Relaxed structures: Pm-3m HoTl(110) on F-43m BeSe(110)

1 cell of HoTl(110) on 1 of BeSe(110), with [001] along [1-10]; the film is strained by −2.3% and −2.3% in the plane and +2.5% along its normal. The learned potential PET-MAD placed the film on the substrate, for up to three pairs of terminations. DFT then relaxed up to 6 Å on each side of the interface, with the rest of the substrate held and the rest of the film rigid, and the same atoms of each slab alone.

The interface (10 Be, 5 Ho, 10 Se and 5 Tl atoms), relaxed in r2SCAN+rVV10:
30
Lattice="3.6455 0 0 0 5.1555 0 0 0 43.2" pbc="T T F"
Se 0.002 1.208 6.542
Be 1.825 2.209 7.09
Be 0.003 0.011 8.42
Se 1.824 3.871 8.482
Se 0.001 1.28 10.29
Be 1.824 2.573 10.311
Be 0 0 12.111
Se 1.823 3.867 12.111
Se 0 1.289 13.934
Be 1.823 2.578 13.934
Be 0 0 15.756
Se 1.823 3.867 15.756
Se 0 1.289 17.579
Be 1.823 2.578 17.579
Be 0.003 0.012 19.419
Se 1.826 3.88 19.377
Be 1.829 2.567 21.156
Se 0.006 1.313 21.262
Se 1.833 3.899 22.907
Be 0.011 0.018 23.099
Tl 0.014 1.411 25.522
Ho 1.838 4.085 25.573
Ho 1.845 1.79 28.26
Tl 0.021 4.387 28.282
Tl 0.023 1.744 30.973
Ho 1.845 4.322 30.973
Ho 1.841 1.752 33.696
Tl 0.02 4.332 33.733
Ho 1.837 4.334 36.483
Tl 0.014 1.755 36.573

The strained slab of Pm-3m HoTl(110) alone (5 Ho and 5 Tl atoms), relaxed in r2SCAN+rVV10:
10
Lattice="3.6455 0 0 0 5.1555 0 0 0 25.6" pbc="T T F"
Tl 0.075 1.801 7.262
Ho 1.899 4.377 7.367
Ho 1.906 1.788 10.077
Tl 0.082 4.366 10.095
Tl 0.089 1.782 12.801
Ho 1.912 4.36 12.801
Ho 1.907 1.79 15.524
Tl 0.087 4.37 15.561
Ho 1.903 4.372 18.312
Tl 0.08 1.793 18.402
